Relaxed structures from a DFT study of interstitial H in amorphous In-Ga oxide (In:Ga = 3:1)

They can include metastable forms and reference structures, such as a clean host or a free molecule. Learned potentials proposed many of the starting structures, and made any amorphous part.

A periodic cell (Ga18HIn54O108, charge -1), relaxed in HSE06:
181
Lattice="13.2457 0 0 0 13.2457 0 0 0 13.2457" pbc="T T T"
O 5.555 11.831 0.002
O 10.02 4.948 0.103
In 3.681 8.205 0.122
In 13.055 11.347 0.225
O 1.86 11.341 0.294
O 6.533 1.165 0.35
Ga 7.173 8.379 0.443
O 3.484 0.212 0.495
In 12.063 5.006 0.565
In 12.867 1.721 0.709
O 11.455 10.023 0.693
O 6.482 3.761 0.998
O 3.445 6.124 0.974
O 3.637 3.252 1.141
In 8.121 5.124 1.087
O 11.844 13.146 1.061
In 9.7 0.409 1.26
O 9.033 2.434 1.441
O 0.966 5.112 1.504
In 12.188 8.197 1.646
In 5.271 13.135 1.63
In 9.305 10.144 1.787
O 8.525 12.093 1.858
O 1.138 1.202 2.014
Ga 7.22 2.311 1.989
O 12.179 3.358 2.002
O 0.977 8.469 1.958
In 2.111 12.562 1.966
In 4.79 4.892 2.097
O 3.884 8.812 2.065
O 7.385 9.027 2.124
O 11.75 6.237 2.263
O 6.588 5.987 2.446
O 0.264 11.517 2.491
In 2.019 6.784 2.579
In 2.815 2.308 2.741
O 10.296 8.439 2.74
O 9.347 4.943 2.948
O 6.606 0.864 3.026
O 5.58 11.549 2.974
Ga 4.41 10.167 3.119
O 3.552 0.438 3.202
In 10.379 3.021 3.225
Ga 0.16 4.398 3.177
In 11.932 12.665 3.217
O 10.399 0.893 3.283
Ga 10.279 6.548 3.389
O 10.594 11.072 3.439
In 1.047 9.899 3.626
O 2.842 11.137 3.555
O 7.179 3.276 3.698
O 4.351 3.436 3.721
O 3.59 5.962 3.695
In 7.47 12.196 3.691
O 1.571 3.313 4.025
In 6.97 8.423 4.009
O 0.749 5.923 4.076
O 12.568 8.731 4.1
In 7.521 5.264 4.181
O 8.638 7.151 4.327
Ga 10.93 9.49 4.253
O 12.29 3.54 4.446
O 7.793 10.29 4.565
In 5.683 2.212 4.742
O 5.045 9.28 4.675
O 1.986 8.416 4.893
O 12.529 0.375 4.974
O 11.051 6.285 5.15
In 3.927 7.424 5.147
In 3.376 12.708 5.066
O 6.042 6.828 5.221
O 9.841 2.904 5.31
In 3.027 4.391 5.255
In 0.427 2.141 5.447
O 5.283 0.258 5.455
In 13.241 7.183 5.509
O 0.677 10.888 5.593
O 8.454 12.833 5.57
In 10.442 0.894 5.934
O 10.183 9.262 5.884
O 1.935 0.679 6.077
In 11.496 4.333 6.115
O 8.097 5.3 6.245
In 9.499 7.26 6.274
In 8.691 10.74 6.346
O 4.327 3.107 6.395
O 2.869 6.073 6.425
O 6.817 2.388 6.592
In 1.958 9.616 6.635
O 3.419 11.248 6.586
In 0.019 12.505 6.649
In 6.814 0.169 6.797
O 1.598 3.384 6.79
In 5.124 10.029 6.794
O 12.094 2.185 6.903
Ga 6.733 6.425 6.923
O 11.129 12.351 6.919
In 8.659 3.365 7.04
O 12.988 5.594 7.072
O 3.87 8.442 7.066
O 6.7 11.181 7.261
O 7.712 7.917 7.373
In 2.98 1.952 7.66
Ga 5.785 3.598 7.734
O 5.454 5.456 7.743
O 9.439 1.514 7.775
O 10.431 4.327 7.882
In 12.298 8.622 7.913
Ga 1.029 4.606 8.061
O 10.411 7.461 8.153
In 3.676 6.634 8.318
O 9.191 10.505 8.325
O 4.03 0.329 8.453
Ga 10.636 11.604 8.547
O 1.651 10.115 8.623
O 0.791 12.682 8.563
O 7.511 3.877 8.734
In 2.983 11.843 8.717
O 6.834 0.151 8.802
In 11.253 2.437 8.814
O 11.992 10.43 8.925
O 4.819 2.731 9
In 11.537 5.802 9.028
O 2.513 5.081 9.066
O 4.619 10.392 9.056
In 8.711 8.384 9.239
H 2.018 8.72 9.188
O 12.931 4.206 9.306
In 6.48 11.381 9.527
O 2.039 2.299 9.577
O 12.78 7.377 9.587
O 2.527 8.008 9.645
O 10.303 13.006 9.709
In 8.524 0.966 9.773
O 5.059 7.496 9.755
Ga 5.175 1.043 9.876
Ga 8.54 4.531 10.125
In 0.373 10.955 10.119
O 9.615 2.705 10.225
Ga 4.069 8.978 10.18
In 0.937 0.653 10.349
O 12.414 1.708 10.303
O 7.999 6.476 10.262
O 7.442 9.687 10.317
In 3.555 3.793 10.36
O 10.282 5.234 10.568
O 2.182 12.129 10.695
O 5.102 12.611 10.801
O 6.818 1.44 10.963
O 9.944 8.539 10.998
In 0.222 3.46 11.183
In 6.163 6.526 11.203
O 7.811 12.204 11.196
O 5.188 4.732 11.38
Ga 10.936 12.846 11.434
O 4.361 2.056 11.45
In 0.272 7.48 11.479
Ga 8.559 10.532 11.558
O 12.734 12.396 11.56
O 13.068 9.62 11.663
O 10.338 11.069 11.694
O 3.737 9.671 11.828
O 8.002 4.029 11.889
O 2.231 4.003 12.003
In 9.774 6.676 11.974
Ga 11.219 9.406 12.077
In 6.173 3.02 12.238
O 0.07 5.431 12.169
Ga 6.468 13.081 12.163
O 1.004 1.602 12.321
In 9.873 3.009 12.31
In 3.609 11.739 12.284
O 9.955 0.814 12.452
O 2.018 7.235 12.492
O 11.941 3.102 12.664
O 11.656 7.583 12.824
O 5.682 7.825 12.784
In 2.92 2.053 12.897
Ga 1.964 5.458 13.126
O 8.126 6.863 13.226
O 8.417 9.681 13.157

A periodic cell (Ga18In54O108), relaxed in r2SCAN:
180
Lattice="13.2457 0 0 0 13.2457 0 0 0 13.2457" pbc="T T T"
O 10.026 4.988 0.078
In 3.628 8.347 0.101
O 1.889 11.297 0.344
In 13.084 11.434 0.313
O 6.587 1.138 0.377
In 12.106 5.144 0.4
Ga 7.193 8.431 0.432
O 3.513 0.196 0.517
In 12.879 1.779 0.664
O 11.535 10.062 0.712
O 3.484 6.13 0.899
O 6.492 3.742 1.03
In 8.114 5.135 1.027
O 3.695 3.237 1.109
O 11.848 13.188 1.114
In 9.696 0.406 1.284
O 0.92 5.162 1.339
O 9.07 2.433 1.447
In 12.217 8.177 1.623
In 5.304 13.101 1.641
In 9.371 10.143 1.789
O 12.163 3.383 1.906
O 8.538 12.073 1.882
O 1.175 1.197 1.955
Ga 7.248 2.295 2.005
In 2.14 12.537 2.022
In 4.805 4.9 2.06
O 0.935 8.522 2.139
O 3.799 8.767 2.12
O 7.457 9.057 2.112
O 11.808 6.196 2.283
O 6.602 6.034 2.38
In 2.106 6.828 2.457
O 0.279 11.508 2.575
In 2.866 2.277 2.711
O 10.379 8.436 2.776
O 9.337 4.97 2.904
O 6.64 0.84 3.038
Ga 0.148 4.419 3.033
O 5.578 11.483 2.966
O 3.597 0.408 3.231
In 10.397 3.068 3.176
Ga 4.376 10.133 3.163
In 11.932 12.67 3.245
O 10.383 0.904 3.403
Ga 10.293 6.543 3.358
O 10.604 11.049 3.497
O 2.834 11.105 3.637
O 7.216 3.258 3.705
O 4.386 3.434 3.702
O 3.607 5.975 3.665
In 7.454 12.164 3.74
In 1.019 9.917 3.82
O 1.577 3.321 3.92
O 0.865 5.881 3.932
In 6.932 8.416 3.977
In 7.502 5.264 4.133
O 8.616 7.159 4.283
Ga 10.908 9.465 4.333
O 12.3 3.6 4.358
O 12.566 8.753 4.409
O 7.753 10.268 4.641
In 5.7 2.181 4.734
O 5.023 9.227 4.7
O 12.656 0.381 4.925
O 11.041 6.306 5.133
O 5.976 6.727 5.109
In 3.446 12.675 5.117
In 3.033 4.381 5.192
In 3.864 7.398 5.183
O 1.877 8.367 5.159
In 0.455 2.167 5.347
O 9.824 3.006 5.268
O 5.392 0.185 5.416
In 0.052 7.049 5.359
O 8.501 12.819 5.593
In 10.424 0.949 5.804
O 0.772 10.858 5.78
O 10.134 9.202 5.948
O 1.994 0.699 6.067
In 11.494 4.337 6.055
In 9.411 7.221 6.241
O 8.066 5.363 6.258
O 4.331 3.089 6.38
In 8.741 10.739 6.404
O 2.809 6.016 6.452
O 6.828 2.388 6.581
O 3.575 11.218 6.623
O 1.582 3.408 6.71
In 0.114 12.582 6.66
In 6.861 0.17 6.83
O 12.094 2.24 6.804
Ga 6.596 6.415 6.826
O 11.195 12.481 6.841
In 2.088 9.637 6.856
In 5.276 9.936 6.871
In 8.654 3.398 7.02
O 13.008 5.736 6.974
O 3.941 8.379 7.123
O 7.382 8.038 7.258
O 6.832 11.165 7.364
O 9.46 1.534 7.735
In 2.96 1.975 7.651
Ga 5.779 3.581 7.719
O 10.429 4.365 7.826
O 5.418 5.434 7.76
Ga 1.054 4.689 7.933
O 9.965 7.361 8.244
O 4.142 0.393 8.4
In 3.655 6.6 8.385
O 9.503 10.493 8.366
Ga 10.748 11.874 8.498
O 0.926 12.738 8.555
In 11.27 2.453 8.746
O 7.505 3.828 8.74
O 6.869 0.183 8.837
O 1.965 10.15 8.846
In 3.117 11.93 8.758
O 12.155 10.734 8.89
O 4.847 2.764 9.031
In 11.48 5.821 8.972
In 11.108 8.985 8.988
O 2.481 5.019 9.054
O 4.685 10.38 9.052
O 12.921 4.26 9.151
In 8.133 8.106 9.23
O 12.56 7.531 9.375
O 2.046 2.322 9.572
In 6.476 11.4 9.587
O 2.412 7.756 9.721
O 10.343 13.134 9.748
In 8.538 1.05 9.768
O 5.053 7.603 9.768
Ga 5.223 1.076 9.883
Ga 3.779 9.001 10.05
O 9.649 2.766 10.213
Ga 8.489 4.496 10.154
In 0.536 10.956 10.181
In 0.946 0.678 10.35
O 12.44 1.767 10.253
O 7.799 6.381 10.32
O 7.462 9.686 10.33
In 3.555 3.778 10.369
O 10.202 5.302 10.523
O 2.245 12.238 10.743
O 10.028 8.587 10.823
O 5.127 12.634 10.806
O 6.85 1.443 11.005
In 0.704 7.517 10.955
In 0.256 3.541 11.058
O 7.864 12.172 11.21
In 5.981 6.58 11.333
O 4.365 2.037 11.462
O 5.129 4.733 11.472
O 13.077 9.469 11.504
Ga 8.659 10.505 11.512
Ga 10.982 12.839 11.459
O 12.787 12.401 11.61
O 3.576 9.721 11.736
O 10.433 11.037 11.655
O 8 3.996 11.933
O 0.086 5.593 11.895
O 2.211 4.025 11.992
In 9.727 6.72 11.952
Ga 11.3 9.351 12.144
Ga 6.523 13.067 12.179
O 0.997 1.618 12.295
In 6.15 3.003 12.289
In 9.916 3.027 12.316
In 3.636 11.766 12.298
O 10.013 0.825 12.471
O 12.001 3.216 12.575
O 1.921 7.365 12.632
O 5.634 8.01 12.826
In 2.901 2.036 12.902
Ga 1.971 5.533 13.036
O 11.416 7.597 12.953
O 7.989 6.853 13.098
O 8.558 9.61 13.111
O 5.604 11.793 13.243
